Relaxed surfaces of NaNb2O4 (Pbcm)

Miller indices refer to the conventional cell with roughly a = 5.1 Å, b = 12.0 Å, c = 5.9 Å. A slab's termination, or an adsorbate's site, needn't be the most stable one. Unless it was free, the lattice is the bulk crystal's, which may come from another functional.

A (010) slab (8 Na, 16 Nb and 32 O atoms, net moment 3.7 μB), relaxed in r2SCAN:
56
Lattice="7.7782 0 0 -1.0875 7.7018 0 0 0 26.7937" pbc="T T F"
Na 6.065 0.267 7.67
Na 1.649 4.137 7.684
O 0.535 2.854 9.133
O 3.3 3.791 9.144
O 1.076 5.723 9.144
O 3.885 6.71 9.143
O 2.764 0.939 9.177
O 5.514 1.838 9.151
O 6.105 4.794 9.177
O 6.611 7.642 9.151
Nb 4.389 0.581 10.4
Nb 7.215 1.59 10.367
Nb 2.175 2.527 10.4
Nb 5.002 3.52 10.364
Nb -0.018 4.432 10.4
Nb 2.755 5.41 10.372
Nb 5.524 6.352 10.4
Nb 0.57 7.37 10.364
O 2.761 0.936 11.622
O 5.52 1.869 11.616
O 0.512 2.828 11.61
O 3.327 3.8 11.626
O 6.103 4.79 11.622
O 1.081 5.751 11.626
O 3.863 6.685 11.604
O 6.641 7.653 11.616
Na 3.825 2.173 13.345
Na -0.599 6.017 13.345
Na 7.289 1.675 13.451
Na 2.862 5.533 13.451
O 0.043 0.054 15.18
O 2.82 1.013 15.192
O 5.609 1.976 15.18
O 0.592 2.919 15.172
O 3.394 3.874 15.17
O 6.17 4.86 15.192
O 1.145 5.828 15.17
O 3.944 6.779 15.17
Nb 6.119 0.328 16.432
Nb 1.162 1.353 16.396
Nb 3.91 2.258 16.427
Nb 6.739 3.265 16.396
Nb 1.72 4.218 16.426
Nb 4.485 5.201 16.401
Nb -0.527 6.113 16.427
Nb 2.307 7.094 16.401
O 0.073 0.064 17.643
O 5.615 2.006 17.643
O 0.59 2.918 17.615
O 3.94 6.774 17.631
O 2.797 0.988 17.656
O 3.415 3.882 17.653
O 6.149 4.833 17.656
O 1.15 5.85 17.653
Na 5.055 3.572 19.122
Na 0.614 7.431 19.122

A (010) slab with CO added as an adsorbate (1 C, 8 Na, 16 Nb and 33 O atoms, net moment 3.5 μB), relaxed in r2SCAN with the first 30 atoms held:
58
Lattice="7.7782 0 0 -1.0875 7.7018 0 0 0 26.7937" pbc="T T F"
Na 6.065 0.267 6.42
Na 1.649 4.137 6.434
O 2.764 0.939 7.927
O 5.514 1.838 7.901
O 0.535 2.854 7.883
O 3.3 3.791 7.894
O 6.105 4.794 7.927
O 1.076 5.723 7.894
O 3.885 6.71 7.893
O 6.611 7.642 7.901
Nb 4.389 0.581 9.15
Nb 7.215 1.59 9.117
Nb 5.002 3.52 9.114
Nb 2.755 5.41 9.122
Nb 5.524 6.352 9.15
Nb 0.57 7.37 9.114
Nb 2.175 2.527 9.15
Nb -0.018 4.432 9.15
O 2.761 0.936 10.372
O 5.52 1.869 10.366
O 0.512 2.828 10.36
O 3.327 3.8 10.376
O 6.103 4.79 10.372
O 1.081 5.751 10.376
O 3.863 6.685 10.354
O 6.641 7.653 10.366
Na 3.825 2.173 12.095
Na -0.599 6.017 12.095
Na 7.289 1.675 12.201
Na 2.862 5.533 12.201
O 0.04 0.051 13.927
O 2.817 1.013 13.937
O 5.605 1.977 13.924
O 0.59 2.921 13.928
O 3.388 3.876 13.923
O 6.168 4.861 13.944
O 1.141 5.826 13.926
O 3.939 6.776 13.92
Nb 1.161 1.348 15.141
Nb 6.732 3.267 15.145
Nb 6.115 0.329 15.176
Nb 3.907 2.26 15.174
Nb 1.717 4.22 15.183
Nb 4.48 5.2 15.154
Nb -0.53 6.112 15.183
Nb 2.302 7.093 15.152
O 0.064 0.07 16.389
O 2.795 0.99 16.397
O 5.611 2.005 16.385
O 0.586 2.911 16.373
O 3.415 3.88 16.404
O 6.144 4.83 16.406
O 1.145 5.857 16.407
O 3.938 6.778 16.378
Na 5.058 3.566 17.904
Na 0.613 7.47 17.907
C 0.218 1.898 18.772
O 7.111 2.55 19.045

A (010) slab with CO added as an adsorbate (1 C, 8 Na, 16 Nb and 33 O atoms, net moment 3.5 μB), relaxed in r2SCAN with the first 30 atoms held:
58
Lattice="7.7782 0 0 -1.0875 7.7018 0 0 0 26.7937" pbc="T T F"
Na 6.065 0.267 6.42
Na 1.649 4.137 6.434
O 2.764 0.939 7.927
O 5.514 1.838 7.901
O 0.535 2.854 7.883
O 3.3 3.791 7.894
O 6.105 4.794 7.927
O 1.076 5.723 7.894
O 3.885 6.71 7.893
O 6.611 7.642 7.901
Nb 4.389 0.581 9.15
Nb 7.215 1.59 9.117
Nb 5.002 3.52 9.114
Nb 2.755 5.41 9.122
Nb 5.524 6.352 9.15
Nb 0.57 7.37 9.114
Nb 2.175 2.527 9.15
Nb -0.018 4.432 9.15
O 2.761 0.936 10.372
O 5.52 1.869 10.366
O 0.512 2.828 10.36
O 3.327 3.8 10.376
O 6.103 4.79 10.372
O 1.081 5.751 10.376
O 3.863 6.685 10.354
O 6.641 7.653 10.366
Na 3.825 2.173 12.095
Na -0.599 6.017 12.095
Na 7.289 1.675 12.201
Na 2.862 5.533 12.201
O 0.043 0.054 13.933
O 2.817 1.017 13.937
O 5.609 1.978 13.929
O 0.587 2.923 13.926
O 3.395 3.877 13.919
O 1.142 5.83 13.916
O 3.947 6.778 13.921
O 6.169 4.861 13.95
Nb 1.16 1.355 15.148
Nb 2.305 7.096 15.145
Nb 6.119 0.33 15.182
Nb 3.909 2.26 15.17
Nb 6.736 3.264 15.153
Nb 1.718 4.222 15.172
Nb 4.483 5.202 15.159
Nb -0.528 6.117 15.18
O 0.077 0.065 16.395
O 2.799 0.993 16.4
O 5.609 2.002 16.387
O 0.591 2.924 16.37
O 3.408 3.88 16.397
O 6.149 4.833 16.42
O 1.152 5.856 16.394
O 3.936 6.778 16.379
Na 5.002 3.512 17.901
Na 0.64 7.449 17.893
C 7.051 4.603 18.996
O 0.076 5.38 19.173
